Relaxed structures from a DFT study of HF adsorbed on Si-terminated MnP-type RhSi(011) (axes b < a < c)

They can include metastable forms and reference structures, such as a clean host or a free molecule. Learned potentials proposed many of the starting structures, and made any amorphous part.

A slab (FHRh48Si48), relaxed in rev-vdW-DF2 with the first 48 atoms held:
98
Lattice="13.2151 0 0 -5.5688 11.9845 0 0 0 22.5" pbc="T T F"
Si 12.645 1.027 6
Si 5.431 1.414 6
Si 7.949 4.023 6
Si 0.735 4.41 6
Si 3.253 7.019 6
Si 9.255 7.406 6
Si -1.443 10.016 6
Si 4.559 10.403 6
Rh 10.353 0.718 6.726
Rh 1.421 2.201 6.726
Rh 5.657 3.714 6.726
Rh 9.94 5.197 6.726
Rh 0.961 6.71 6.726
Rh 5.244 8.194 6.726
Rh -3.735 9.707 6.726
Rh 0.548 11.19 6.726
Rh 3.475 0.243 6.992
Rh 7.711 1.756 6.992
Rh -1.221 3.239 6.992
Rh 3.015 4.752 6.992
Rh 7.298 6.235 6.992
Rh -1.681 7.748 6.992
Rh 2.602 9.231 6.992
Rh 6.838 10.744 6.992
Si 3.701 2.543 7.718
Si 9.702 2.93 7.718
Si -0.995 5.539 7.718
Si 5.006 5.926 7.718
Si 7.524 8.535 7.718
Si 0.31 8.922 7.718
Si 2.828 11.531 7.718
Si -4.386 11.918 7.718
Si 0.161 2.173 8.795
Si 6.162 2.559 8.795
Si 8.68 5.169 8.795
Si 1.466 5.556 8.795
Si 3.984 8.165 8.795
Si -3.23 8.552 8.795
Si -0.712 11.161 8.795
Si 5.289 11.548 8.795
Rh 6.848 0.35 9.521
Rh 11.084 1.863 9.521
Rh 2.152 3.346 9.521
Rh 6.388 4.859 9.521
Rh -2.544 6.343 9.521
Rh 1.692 7.856 9.521
Rh 5.975 9.339 9.521
Rh -3.004 10.852 9.521
Rh 4.222 1.395 9.731
Rh 8.442 2.92 9.731
Rh -0.473 4.392 9.731
Rh 3.746 5.916 9.731
Rh 8.046 7.387 9.729
Rh -0.95 8.912 9.73
Rh 3.349 10.383 9.73
Rh 7.569 11.907 9.73
Si 9.126 0.708 10.485
Si 1.928 1.085 10.485
Si 4.43 3.705 10.484
Si 10.448 4.08 10.486
Si -0.266 6.701 10.484
Si 5.752 7.078 10.483
Si 8.257 9.696 10.477
Si 1.056 10.073 10.485
Si 5.622 0.475 11.664
Si 11.71 0.81 11.659
Si 0.926 3.472 11.664
Si 7.018 3.8 11.665
Si 9.444 6.467 11.664
Si 2.319 6.798 11.664
Si 4.746 9.464 11.664
Si -2.374 9.794 11.664
Rh 3.32 0.18 12.268
Rh 7.72 1.588 12.267
Rh -1.375 3.177 12.267
Rh 3.022 4.586 12.265
Rh 7.143 6.172 12.263
Rh -1.676 7.583 12.265
Rh 2.447 9.169 12.267
Rh 6.834 10.582 12.267
Rh 0.721 1.179 12.506
Rh 5.023 2.651 12.506
Rh 9.243 4.176 12.509
Rh 0.326 5.648 12.506
Rh 4.545 7.17 12.504
Rh 8.842 8.645 12.5
Rh -0.15 10.168 12.508
Rh 4.151 11.641 12.508
Si 2.719 2.355 13.047
Si 5.249 4.958 13.045
Si -1.976 5.352 13.047
Si 0.551 7.954 13.046
Si 6.539 8.35 13.046
Si -4.147 10.949 13.038
Si 1.847 11.344 13.049
Si 9.945 1.963 13.053
H 6.221 11.488 14.497
F 6.061 11.834 15.371

A slab (FHRh48Si48), relaxed in rev-vdW-DF2 with the first 48 atoms held:
98
Lattice="13.2151 0 0 -5.5688 11.9845 0 0 0 22.5" pbc="T T F"
Si 12.645 1.027 6
Si 5.431 1.414 6
Si 7.949 4.023 6
Si 0.735 4.41 6
Si 3.253 7.019 6
Si 9.255 7.406 6
Si -1.443 10.016 6
Si 4.559 10.403 6
Rh 10.353 0.718 6.726
Rh 1.421 2.201 6.726
Rh 5.657 3.714 6.726
Rh 9.94 5.197 6.726
Rh 0.961 6.71 6.726
Rh 5.244 8.194 6.726
Rh -3.735 9.707 6.726
Rh 0.548 11.19 6.726
Rh 3.475 0.243 6.992
Rh 7.711 1.756 6.992
Rh -1.221 3.239 6.992
Rh 3.015 4.752 6.992
Rh 7.298 6.235 6.992
Rh -1.681 7.748 6.992
Rh 2.602 9.231 6.992
Rh 6.838 10.744 6.992
Si 3.701 2.543 7.718
Si 9.702 2.93 7.718
Si -0.995 5.539 7.718
Si 5.006 5.926 7.718
Si 7.524 8.535 7.718
Si 0.31 8.922 7.718
Si 2.828 11.531 7.718
Si -4.386 11.918 7.718
Si 0.161 2.173 8.795
Si 6.162 2.559 8.795
Si 8.68 5.169 8.795
Si 1.466 5.556 8.795
Si 3.984 8.165 8.795
Si -3.23 8.552 8.795
Si -0.712 11.161 8.795
Si 5.289 11.548 8.795
Rh 6.848 0.35 9.521
Rh 11.084 1.863 9.521
Rh 2.152 3.346 9.521
Rh 6.388 4.859 9.521
Rh -2.544 6.343 9.521
Rh 1.692 7.856 9.521
Rh 5.975 9.339 9.521
Rh -3.004 10.852 9.521
Rh 4.222 1.395 9.73
Rh 8.442 2.918 9.73
Rh -0.474 4.391 9.731
Rh 3.746 5.916 9.731
Rh 8.046 7.388 9.731
Rh -0.95 8.912 9.731
Rh 3.35 10.383 9.729
Rh 7.569 11.908 9.73
Si 9.13 0.708 10.477
Si 1.929 1.085 10.485
Si 4.43 3.704 10.484
Si 10.448 4.081 10.485
Si -0.266 6.701 10.484
Si 5.752 7.077 10.486
Si 8.253 9.697 10.484
Si 1.056 10.074 10.482
Si 5.619 0.476 11.664
Si 11.713 0.806 11.664
Si 0.926 3.471 11.665
Si 7.014 3.806 11.659
Si 9.445 6.468 11.664
Si 2.322 6.796 11.665
Si 4.749 9.463 11.664
Si -2.376 9.794 11.664
Rh 3.32 0.18 12.267
Rh 7.707 1.594 12.267
Rh -1.376 3.176 12.268
Rh 3.024 4.584 12.267
Rh 7.145 6.173 12.267
Rh -1.674 7.582 12.265
Rh 2.447 9.168 12.263
Rh 6.844 10.579 12.265
Rh 0.723 1.179 12.508
Rh 5.024 2.652 12.508
Rh 9.241 4.175 12.506
Rh 0.327 5.647 12.506
Rh 4.547 7.172 12.509
Rh 8.845 8.644 12.506
Rh -0.15 10.167 12.503
Rh 4.146 11.641 12.501
Si 9.942 1.961 13.038
Si 2.72 2.356 13.049
Si -1.977 5.351 13.047
Si 0.553 7.954 13.045
Si 6.543 8.348 13.047
Si -4.144 10.95 13.046
Si 1.843 11.347 13.046
Si 5.249 4.96 13.053
H 7.089 2.492 14.5
F 6.934 2.837 15.376

A slab (FHRh48Si48), relaxed in rev-vdW-DF2 with the first 48 atoms held:
98
Lattice="13.2151 0 0 -5.5688 11.9845 0 0 0 22.5" pbc="T T F"
Si 12.645 1.027 6
Si 5.431 1.414 6
Si 7.949 4.023 6
Si 0.735 4.41 6
Si 3.253 7.019 6
Si 9.255 7.406 6
Si -1.443 10.016 6
Si 4.559 10.403 6
Rh 10.353 0.718 6.726
Rh 1.421 2.201 6.726
Rh 5.657 3.714 6.726
Rh 9.94 5.197 6.726
Rh 0.961 6.71 6.726
Rh 5.244 8.194 6.726
Rh -3.735 9.707 6.726
Rh 0.548 11.19 6.726
Rh 3.475 0.243 6.992
Rh 7.711 1.756 6.992
Rh -1.221 3.239 6.992
Rh 3.015 4.752 6.992
Rh 7.298 6.235 6.992
Rh -1.681 7.748 6.992
Rh 2.602 9.231 6.992
Rh 6.838 10.744 6.992
Si 3.701 2.543 7.718
Si 9.702 2.93 7.718
Si -0.995 5.539 7.718
Si 5.006 5.926 7.718
Si 7.524 8.535 7.718
Si 0.31 8.922 7.718
Si 2.828 11.531 7.718
Si -4.386 11.918 7.718
Si 0.161 2.173 8.795
Si 6.162 2.559 8.795
Si 8.68 5.169 8.795
Si 1.466 5.556 8.795
Si 3.984 8.165 8.795
Si -3.23 8.552 8.795
Si -0.712 11.161 8.795
Si 5.289 11.548 8.795
Rh 6.848 0.35 9.521
Rh 11.084 1.863 9.521
Rh 2.152 3.346 9.521
Rh 6.388 4.859 9.521
Rh -2.544 6.343 9.521
Rh 1.692 7.856 9.521
Rh 5.975 9.339 9.521
Rh -3.004 10.852 9.521
Rh 4.223 1.396 9.73
Rh 8.441 2.919 9.731
Rh -0.473 4.392 9.731
Rh 3.746 5.915 9.73
Rh 8.046 7.388 9.731
Rh -0.952 8.911 9.729
Rh 3.349 10.383 9.73
Rh 7.569 11.908 9.731
Si 9.127 0.708 10.485
Si 1.93 1.084 10.484
Si 4.431 3.704 10.485
Si 10.448 4.08 10.484
Si -0.265 6.701 10.482
Si 5.752 7.076 10.484
Si 8.253 9.697 10.486
Si 1.054 10.076 10.476
Si 5.623 0.475 11.664
Si 11.714 0.804 11.664
Si 0.927 3.47 11.664
Si 7.017 3.8 11.664
Si 9.444 6.468 11.665
Si 2.323 6.793 11.664
Si 4.755 9.462 11.659
Si -2.375 9.792 11.664
Rh 3.323 0.177 12.265
Rh 7.719 1.588 12.268
Rh -1.374 3.174 12.265
Rh 3.024 4.585 12.266
Rh 7.143 6.172 12.267
Rh -1.672 7.58 12.263
Rh 2.457 9.158 12.265
Rh 6.847 10.579 12.267
Rh 0.725 1.178 12.506
Rh 5.024 2.65 12.507
Rh 9.243 4.174 12.505
Rh 0.328 5.645 12.503
Rh 4.548 7.171 12.508
Rh 8.847 8.643 12.509
Rh -0.146 10.163 12.5
Rh 4.152 11.637 12.506
Si 9.945 1.96 13.047
Si 2.721 2.353 13.046
Si 5.25 4.957 13.049
Si -1.976 5.351 13.045
Si 0.558 7.95 13.046
Si -4.142 10.949 13.047
Si 1.849 11.339 13.038
Si 6.545 8.348 13.053
H 3.521 8.96 14.493
F 3.895 8.952 15.371

A slab (FHRh48Si48), relaxed in rev-vdW-DF2 with the first 48 atoms held:
98
Lattice="13.2151 0 0 -5.5688 11.9845 0 0 0 22.5" pbc="T T F"
Si 12.645 1.027 6
Si 5.431 1.414 6
Si 7.949 4.023 6
Si 0.735 4.41 6
Si 3.253 7.019 6
Si 9.255 7.406 6
Si -1.443 10.016 6
Si 4.559 10.403 6
Rh 10.353 0.718 6.726
Rh 1.421 2.201 6.726
Rh 5.657 3.714 6.726
Rh 9.94 5.197 6.726
Rh 0.961 6.71 6.726
Rh 5.244 8.194 6.726
Rh -3.735 9.707 6.726
Rh 0.548 11.19 6.726
Rh 3.475 0.243 6.992
Rh 7.711 1.756 6.992
Rh -1.221 3.239 6.992
Rh 3.015 4.752 6.992
Rh 7.298 6.235 6.992
Rh -1.681 7.748 6.992
Rh 2.602 9.231 6.992
Rh 6.838 10.744 6.992
Si 3.701 2.543 7.718
Si 9.702 2.93 7.718
Si -0.995 5.539 7.718
Si 5.006 5.926 7.718
Si 7.524 8.535 7.718
Si 0.31 8.922 7.718
Si 2.828 11.531 7.718
Si -4.386 11.918 7.718
Si 0.161 2.173 8.795
Si 6.162 2.559 8.795
Si 8.68 5.169 8.795
Si 1.466 5.556 8.795
Si 3.984 8.165 8.795
Si -3.23 8.552 8.795
Si -0.712 11.161 8.795
Si 5.289 11.548 8.795
Rh 6.848 0.35 9.521
Rh 11.084 1.863 9.521
Rh 2.152 3.346 9.521
Rh 6.388 4.859 9.521
Rh -2.544 6.343 9.521
Rh 1.692 7.856 9.521
Rh 5.975 9.339 9.521
Rh -3.004 10.852 9.521
Rh 4.223 1.394 9.729
Rh 8.442 2.92 9.73
Rh -0.474 4.391 9.73
Rh 3.746 5.914 9.73
Rh 8.046 7.387 9.731
Rh -0.95 8.912 9.731
Rh 3.35 10.384 9.731
Rh 7.569 11.908 9.731
Si 9.126 0.709 10.484
Si 1.929 1.085 10.482
Si 4.434 3.704 10.477
Si 10.448 4.081 10.485
Si -0.266 6.7 10.485
Si 5.752 7.077 10.485
Si 8.253 9.697 10.484
Si 1.056 10.073 10.486
Si 5.621 0.474 11.664
Si 11.711 0.805 11.664
Si 0.923 3.472 11.664
Si 7.017 3.802 11.664
Si 9.445 6.468 11.664
Si 2.318 6.802 11.659
Si 4.749 9.464 11.664
Si -2.374 9.792 11.665
Rh 3.32 0.18 12.263
Rh 7.716 1.591 12.265
Rh -1.376 3.176 12.266
Rh 3.011 4.59 12.267
Rh 7.143 6.172 12.268
Rh -1.672 7.58 12.267
Rh 2.449 9.169 12.267
Rh 6.844 10.578 12.265
Rh 0.722 1.178 12.503
Rh 5.018 2.652 12.5
Rh 9.242 4.176 12.507
Rh 0.328 5.649 12.508
Rh 4.544 7.171 12.506
Rh 8.846 8.643 12.506
Rh -0.149 10.168 12.509
Rh 4.149 11.64 12.506
Si 9.943 1.962 13.046
Si 2.716 2.358 13.046
Si 5.246 4.957 13.039
Si -1.976 5.352 13.048
Si 6.542 8.347 13.047
Si -4.144 10.95 13.045
Si 1.847 11.344 13.047
Si 0.553 7.956 13.053
H 2.402 5.508 14.499
F 2.241 5.861 15.371
